Relaxed surfaces of Hf5TiN6 (C2/m)

Miller indices refer to the conventional cell with roughly a = 5.5 Å, b = 9.6 Å, c = 5.5 Å, beta = 109.3°. A slab's termination, or an adsorbate's site, needn't be the most stable one. Unless it was free, the lattice is the bulk crystal's, which may come from another functional.

A (131) slab (20 Hf, 24 N and 4 Ti atoms), relaxed in r2SCAN:
48
Lattice="7.0959 0 0 2.8329 8.5122 0 0 0 21.7686" pbc="T T F"
N 7.09 0.002 7.494
N 2.836 1.421 7.487
N 5.674 2.839 7.483
N 8.512 4.262 7.46
N 4.255 5.672 7.494
N 7.097 7.093 7.48
Hf 4.918 0.682 7.605
Hf 0.725 2.099 7.612
Hf 3.524 3.551 7.615
Hf 6.39 5.006 7.604
Hf 2.159 6.4 7.61
Ti 4.976 7.816 7.728
N 4.963 0.714 9.702
N 7.809 2.145 9.69
N 3.537 3.551 9.694
N 6.399 4.962 9.681
N 9.214 6.369 9.694
Hf 0.005 0.003 9.816
Hf 2.829 1.415 9.811
Hf 5.692 2.836 9.829
Ti 8.509 4.247 9.817
Hf 4.245 5.686 9.809
Hf 7.084 7.095 9.805
N 4.959 7.802 9.763
Hf 7.786 2.13 11.94
Ti 4.97 0.719 11.952
Hf 3.554 3.551 11.957
Hf 6.378 4.963 11.952
N 4.256 5.677 12.005
Hf 2.131 6.383 11.964
Hf 4.97 7.793 11.96
N 7.08 0.004 12.088
N 2.846 1.416 12.074
N 5.67 2.821 12.079
N 1.42 4.252 12.066
N 7.097 7.11 12.074
Ti 4.24 5.663 14.041
Hf 2.859 1.416 14.154
Hf 5.658 2.867 14.157
Hf 1.465 4.284 14.163
Hf 7.056 7.079 14.159
Hf 2.826 8.472 14.165
N 4.967 0.705 14.308
N 0.709 2.127 14.286
N 3.546 3.545 14.281
N 6.389 4.965 14.274
N 9.214 6.386 14.288
N 4.961 7.806 14.275

A (131) slab with F added as an adsorbate (1 F, 20 Hf, 24 N and 4 Ti atoms), relaxed in r2SCAN with the first 24 atoms held:
49
Lattice="7.0959 0 0 2.8329 8.5122 0 0 0 21.7686" pbc="T T F"
N 7.09 0.002 6.244
N 2.836 1.421 6.237
N 5.674 2.839 6.233
N 8.512 4.262 6.21
N 4.255 5.672 6.244
N 7.097 7.093 6.23
Hf 4.918 0.682 6.355
Hf 0.725 2.099 6.362
Hf 3.524 3.551 6.365
Hf 6.39 5.006 6.354
Hf 2.159 6.4 6.36
Ti 4.976 7.816 6.478
N 7.809 2.145 8.44
N 3.537 3.551 8.444
N 6.399 4.962 8.431
N 9.214 6.369 8.444
N 4.963 0.714 8.452
N 4.959 7.802 8.513
Hf 0.005 0.003 8.566
Hf 2.829 1.415 8.561
Hf 5.692 2.836 8.579
Ti 8.509 4.247 8.567
Hf 4.245 5.686 8.559
Hf 7.084 7.095 8.555
Ti 4.981 0.719 10.674
Hf 7.795 2.157 10.684
Hf 3.522 3.562 10.697
Hf 6.412 4.95 10.688
Hf 2.123 6.355 10.7
Hf 4.963 7.793 10.694
N 7.081 0.002 10.844
N 2.848 1.417 10.827
N 5.66 2.827 10.838
N 1.422 4.254 10.847
N 4.266 5.669 10.778
N 7.096 7.109 10.83
Ti 4.248 5.677 12.782
Hf 2.86 1.412 12.892
Hf 5.662 2.871 12.901
Hf 7.056 7.078 12.9
Hf 2.822 8.475 12.904
N 0.709 2.118 12.994
N 3.555 3.543 12.983
N 6.381 4.969 12.982
N 9.21 6.395 12.991
N 4.959 7.806 13.013
N 4.97 0.708 13.06
Hf 1.472 4.288 13.206
F 1.434 4.251 15.145

A (131) slab with F added as an adsorbate (1 F, 20 Hf, 24 N and 4 Ti atoms), relaxed in r2SCAN with the first 24 atoms held:
49
Lattice="7.0959 0 0 2.8329 8.5122 0 0 0 21.7686" pbc="T T F"
N 7.09 0.002 6.244
N 2.836 1.421 6.237
N 5.674 2.839 6.233
N 8.512 4.262 6.21
N 4.255 5.672 6.244
N 7.097 7.093 6.23
Hf 4.918 0.682 6.355
Hf 0.725 2.099 6.362
Hf 3.524 3.551 6.365
Hf 6.39 5.006 6.354
Hf 2.159 6.4 6.36
Ti 4.976 7.816 6.478
N 7.809 2.145 8.44
N 3.537 3.551 8.444
N 6.399 4.962 8.431
N 9.214 6.369 8.444
N 4.963 0.714 8.452
N 4.959 7.802 8.513
Hf 0.005 0.003 8.566
Hf 2.829 1.415 8.561
Hf 5.692 2.836 8.579
Ti 8.509 4.247 8.567
Hf 4.245 5.686 8.559
Hf 7.084 7.095 8.555
Ti 4.968 0.721 10.68
Hf 7.784 2.126 10.68
Hf 3.557 3.553 10.671
Hf 6.376 4.964 10.675
Hf 2.133 6.388 10.678
Hf 4.967 7.788 10.685
N 2.845 1.417 10.835
N 5.666 2.829 10.84
N 1.423 4.259 10.829
N 7.095 7.105 10.845
N 4.253 5.675 10.852
N 9.919 8.508 10.855
Hf 2.861 1.416 12.895
Hf 5.661 2.878 12.906
Hf 1.476 4.288 12.908
Hf 7.042 7.071 12.91
Hf 2.822 8.468 12.917
N 0.713 2.127 13.041
N 3.542 3.521 12.974
N 6.423 4.951 12.979
Ti 4.248 5.657 13.03
N 9.181 6.397 12.983
N 4.967 7.84 12.97
N 4.967 0.706 13.069
F 4.263 5.683 14.873

A (10-1) slab (20 Hf, 24 N and 4 Ti atoms), relaxed in r2SCAN:
48
Lattice="6.3489 0 0 0 9.5201 0 0 0 21.747" pbc="T T F"
N 6.348 0 7.412
N 3.169 0 7.472
N 0 3.185 7.49
N 3.176 3.182 7.485
N 0 6.335 7.49
N 3.176 6.338 7.485
Hf 1.566 1.583 7.604
Hf 4.776 1.609 7.596
Hf 1.59 4.76 7.578
Hf 1.566 7.937 7.604
Hf 4.776 7.911 7.596
Ti 4.767 4.76 7.724
Ti 6.332 0 9.745
N 1.579 1.571 9.689
N 4.769 1.58 9.68
N 1.584 4.76 9.676
N 1.579 7.949 9.689
N 4.769 7.94 9.68
Hf 3.179 0 9.812
Hf 3.182 3.198 9.801
Hf 6.348 3.179 9.806
N 4.775 4.76 9.756
Hf 3.182 6.322 9.801
Hf 6.348 6.341 9.806
Hf 1.593 1.581 11.941
Hf 4.759 1.562 11.946
Hf 4.762 4.76 11.935
Hf 1.593 7.939 11.941
Hf 4.759 7.958 11.946
N 3.167 0 11.991
Ti 1.609 4.76 12.002
N 0.008 0 12.07
N 0.013 3.189 12.058
N 3.172 3.18 12.067
N 0.013 6.331 12.058
N 3.172 6.34 12.067
Ti 3.174 0 14.023
Hf 0.026 3.177 14.143
Hf 0.026 6.343 14.143
Hf 0.002 0 14.169
Hf 3.165 3.151 14.151
Hf 3.165 6.369 14.151
N 1.593 1.575 14.257
N 4.766 1.578 14.262
N 1.593 4.76 14.335
N 4.772 4.76 14.275
N 1.593 7.945 14.257
N 4.766 7.943 14.262

A (10-1) slab with F added as an adsorbate (1 F, 20 Hf, 24 N and 4 Ti atoms), relaxed in r2SCAN with the first 24 atoms held:
49
Lattice="6.3489 0 0 0 9.5201 0 0 0 21.747" pbc="T T F"
N 3.169 0 6.222
N 6.348 0 6.162
N 0 3.185 6.24
N 3.176 3.182 6.235
N 0 6.335 6.24
N 3.176 6.338 6.235
Hf 4.776 1.609 6.346
Hf 1.59 4.76 6.328
Hf 4.776 7.911 6.346
Hf 1.566 1.583 6.354
Hf 1.566 7.937 6.354
Ti 4.767 4.76 6.474
N 1.579 1.571 8.439
N 4.769 1.58 8.43
N 1.584 4.76 8.426
N 1.579 7.949 8.439
N 4.769 7.94 8.43
Ti 6.332 0 8.495
N 4.775 4.76 8.506
Hf 3.179 0 8.562
Hf 3.182 3.198 8.551
Hf 6.348 3.179 8.556
Hf 3.182 6.322 8.551
Hf 6.348 6.341 8.556
N 3.171 0 10.747
Hf 4.781 1.535 10.7
Hf 1.573 1.55 10.692
Ti 1.615 4.76 10.719
Hf 4.757 4.76 10.679
Hf 1.573 7.97 10.692
Hf 4.781 7.985 10.7
N 0.009 0 10.834
N 0.013 3.185 10.795
N 3.175 3.16 10.813
N 0.013 6.336 10.795
N 3.175 6.36 10.813
Ti 3.169 0 12.779
Hf 0.029 3.177 12.877
Hf 3.164 3.151 12.885
Hf 0.029 6.343 12.877
Hf 3.164 6.369 12.885
N 1.596 1.588 12.966
N 4.764 1.59 12.971
N 4.772 4.76 13.01
N 1.596 7.932 12.966
N 4.764 7.93 12.971
N 1.593 4.76 13.072
Hf 6.346 0 13.221
F 0.011 0 15.154
